Relaxed structures: R-3m TlErS2(0001) on F-43m GaAs(111)A

4 cells of TlErS2(0001) on 4 of GaAs(111)A, with [11-20] along [10-1]; the film is strained by +1.3% and +1.3% in the plane and −0.8% along its normal. The learned potential PET-MAD placed the film on the substrate, for up to three pairs of terminations. DFT then relaxed up to 6 Å on each side of the interface, with the rest of the substrate held and the rest of the film rigid, and the same atoms of each slab alone.

The interface (28 As, 12 Er, 28 Ga, 24 S and 12 Tl atoms), relaxed in r2SCAN+rVV10:
104
Lattice="7.9899 0 0 3.9949 6.9194 0 0 0 60.48" pbc="T T F"
Ga 7.988 0.003 7.558
As 3.997 2.302 8.423
As 7.989 2.205 8.848
As 5.909 5.815 8.837
As 10.079 5.814 8.843
Ga 3.997 0.145 9.505
Ga 2.13 3.381 9.5
Ga 5.86 3.387 9.504
Ga 4.004 6.919 10.066
As 5.996 3.461 12.033
As 9.984 3.462 12.03
As 7.991 6.913 12.032
As 3.994 6.918 12.368
Ga 1.998 1.153 12.922
Ga 5.992 1.153 12.922
Ga 3.995 4.613 12.922
Ga 7.99 4.613 12.922
As 1.998 1.153 15.368
As 5.992 1.153 15.368
As 3.995 4.613 15.368
As 7.99 4.613 15.368
Ga 3.995 2.307 16.183
Ga 7.99 2.307 16.183
Ga 5.992 5.766 16.183
Ga 9.987 5.766 16.183
As 3.995 2.307 18.63
As 7.99 2.307 18.63
As 5.992 5.766 18.63
As 9.987 5.766 18.63
Ga 0 0 19.445
Ga 3.995 0 19.445
Ga 1.998 3.46 19.445
Ga 5.992 3.46 19.445
As 0 0 21.892
As 3.995 0 21.892
As 1.998 3.46 21.892
As 5.992 3.46 21.892
Ga 1.998 1.153 22.707
Ga 5.992 1.153 22.707
Ga 3.995 4.613 22.707
Ga 7.99 4.613 22.707
As 3.997 4.612 25.137
As 1.994 1.146 25.156
As 6.003 1.15 25.155
As 7.996 4.609 25.165
Ga 3.997 2.306 25.948
Ga 7.994 2.299 26.019
Ga 5.986 5.757 25.992
Ga 10.003 5.764 25.996
As 3.984 2.312 28.449
As 7.98 2.076 28.52
As 5.75 5.897 28.456
As 10.265 5.931 28.461
Ga 6.115 3.556 28.614
Ga 9.852 3.578 28.616
Ga 8 6.747 28.703
Tl 4.002 6.877 31.192
Tl 7.987 6.825 31.539
S 3.988 2.095 33.247
S 6.008 5.614 33.208
S 9.964 5.616 33.207
S 7.983 2.113 33.279
Er 3.99 4.421 34.649
Er 1.979 0.987 34.711
Er 5.999 0.987 34.71
Er 7.985 4.406 34.674
S 2.011 3.306 36.137
S 5.969 3.307 36.138
S 3.989 6.697 36.148
S 7.984 6.719 36.16
Tl 3.989 2.124 38.379
Tl 7.984 2.124 38.379
Tl 5.987 5.583 38.379
Tl 9.982 5.583 38.379
S 1.987 0.967 40.631
S 5.982 0.967 40.631
S 3.985 4.427 40.631
S 7.98 4.427 40.631
Er 1.988 3.275 42.086
Er 5.983 3.275 42.086
Er 3.986 6.735 42.086
Er 7.981 6.735 42.086
S 3.985 2.122 43.545
S 7.98 2.122 43.545
S 5.983 5.581 43.545
S 9.978 5.581 43.545
Tl 1.992 0.971 45.786
Tl 5.987 0.971 45.786
Tl 3.989 4.43 45.786
Tl 7.984 4.43 45.786
S 1.986 3.24 48.033
S 5.981 3.24 48.033
S 3.983 6.78 48.009
S 7.978 6.78 48.009
Er 5.981 5.568 49.474
Er 9.976 5.568 49.474
Er 3.983 2.143 49.561
Er 7.978 2.143 49.561
S 1.986 0.925 51.044
S 5.981 0.925 51.044
S 3.984 4.471 50.972
S 7.979 4.471 50.972
Tl 3.982 6.622 52.898
Tl 7.977 6.622 52.898

The strained slab of R-3m TlErS2(0001) alone (12 Er, 24 S and 12 Tl atoms), relaxed in r2SCAN+rVV10:
48
Lattice="7.9899 0 0 3.9949 6.9194 0 0 0 35.84" pbc="T T F"
Tl 3.981 6.823 7.191
Tl 7.976 6.823 7.191
S 5.978 5.602 9.024
S 9.973 5.602 9.024
S 3.98 2.066 9.089
S 7.975 2.066 9.089
Er 1.984 0.959 10.541
Er 5.979 0.959 10.541
Er 3.981 4.387 10.481
Er 7.976 4.387 10.481
S 1.984 3.286 11.957
S 5.979 3.286 11.957
S 3.981 6.678 11.982
S 7.976 6.678 11.982
Tl 3.982 2.097 14.216
Tl 7.978 2.097 14.216
Tl 5.98 5.557 14.216
Tl 9.975 5.557 14.216
S 1.981 0.941 16.468
S 5.976 0.941 16.468
S 3.978 4.401 16.468
S 7.973 4.401 16.468
Er 1.982 3.249 17.924
Er 5.977 3.249 17.924
Er 3.979 6.709 17.924
Er 7.974 6.709 17.924
S 3.979 2.095 19.382
S 7.973 2.095 19.382
S 5.976 5.555 19.382
S 9.971 5.555 19.382
Tl 1.985 0.944 21.623
Tl 5.98 0.944 21.623
Tl 3.982 4.404 21.623
Tl 7.978 4.404 21.623
S 3.976 6.753 23.846
S 7.971 6.753 23.846
S 1.979 3.214 23.87
S 5.974 3.214 23.87
Er 5.974 5.542 25.311
Er 9.969 5.542 25.311
Er 3.977 2.117 25.398
Er 7.972 2.117 25.398
S 3.977 4.445 26.809
S 7.972 4.445 26.809
S 1.98 0.898 26.882
S 5.974 0.898 26.882
Tl 3.975 6.596 28.735
Tl 7.97 6.596 28.735

The interface (28 As, 12 Er, 28 Ga, 24 S and 12 Tl atoms), relaxed in r2SCAN+rVV10:
104
Lattice="7.9899 0 0 3.9949 6.9194 0 0 0 60.48" pbc="T T F"
As 4.051 2.331 7.787
As 7.944 2.33 7.789
As 5.997 5.704 7.784
Ga 0.418 0.232 8.885
Ga 3.59 0.231 8.882
Ga 2.004 2.982 8.882
Ga 5.997 3.459 8.864
As 5.994 3.458 11.317
As 9.989 3.481 11.292
As 8.008 6.909 11.295
As 11.969 6.908 11.295
Ga 1.998 1.155 12.119
Ga 5.993 1.17 12.116
Ga 4.011 4.605 12.116
Ga 7.975 4.605 12.116
As 1.998 1.153 14.573
As 5.992 1.153 14.573
As 3.995 4.613 14.573
As 7.99 4.613 14.573
Ga 3.995 2.307 15.389
Ga 7.99 2.307 15.389
Ga 5.992 5.766 15.389
Ga 9.987 5.766 15.389
As 3.995 2.307 17.835
As 7.99 2.307 17.835
As 5.992 5.766 17.835
As 9.987 5.766 17.835
Ga 0 0 18.651
Ga 3.995 0 18.651
Ga 1.998 3.46 18.651
Ga 5.992 3.46 18.651
As 0 0 21.097
As 3.995 0 21.097
As 1.998 3.46 21.097
As 5.992 3.46 21.097
Ga 1.998 1.153 21.912
Ga 5.992 1.153 21.912
Ga 3.995 4.613 21.912
Ga 7.99 4.613 21.912
As 1.998 1.153 24.359
As 5.992 1.153 24.359
As 3.995 4.613 24.359
As 7.99 4.613 24.359
Ga 3.996 2.297 25.126
Ga 7.99 2.312 25.237
Ga 5.985 5.768 25.19
Ga 9.994 5.77 25.179
As 4.084 2.294 27.552
As 7.916 2.403 27.728
As 5.848 5.648 27.665
As 10.044 5.773 27.656
Ga 7.896 6.852 27.922
Ga 2.06 3.389 28.372
Ga 8.001 0.151 28.589
Ga 5.924 3.391 28.951
Tl 3.546 4.127 30.585
As 4.891 6.544 30.843
Tl 7.779 5.049 30.939
S 8.08 0.359 32.885
S 4.118 0.321 32.989
S 6.132 3.817 33.01
S 10.138 3.82 32.982
Er 4.148 2.627 34.396
Er 8.129 2.69 34.393
Er 6.149 6.105 34.423
Er 10.08 6.099 34.413
S 6.181 1.484 35.836
S 2.119 1.503 35.857
S 8.133 4.944 35.885
S 4.126 4.963 35.87
Tl 4.141 0.34 38.102
Tl 8.136 0.34 38.102
Tl 6.138 3.799 38.102
Tl 10.133 3.799 38.102
S 4.136 2.643 40.354
S 8.132 2.643 40.354
S 6.134 6.103 40.354
S 10.129 6.103 40.354
Er 2.14 1.491 41.81
Er 6.135 1.491 41.81
Er 4.137 4.951 41.81
Er 8.132 4.951 41.81
S 4.137 0.338 43.268
S 8.132 0.338 43.268
S 6.134 3.797 43.268
S 10.129 3.797 43.268
Tl 4.141 2.646 45.509
Tl 8.136 2.646 45.509
Tl 6.138 6.106 45.509
Tl 10.133 6.106 45.509
S 4.135 4.996 47.732
S 8.13 4.996 47.732
S 2.137 1.456 47.756
S 6.132 1.456 47.756
Er 6.133 3.784 49.197
Er 10.127 3.784 49.197
Er 4.135 0.359 49.284
Er 8.13 0.359 49.284
S 4.136 2.687 50.695
S 8.13 2.687 50.695
S 6.133 6.06 50.768
S 10.128 6.06 50.768
Tl 4.134 4.838 52.621
Tl 8.129 4.838 52.621
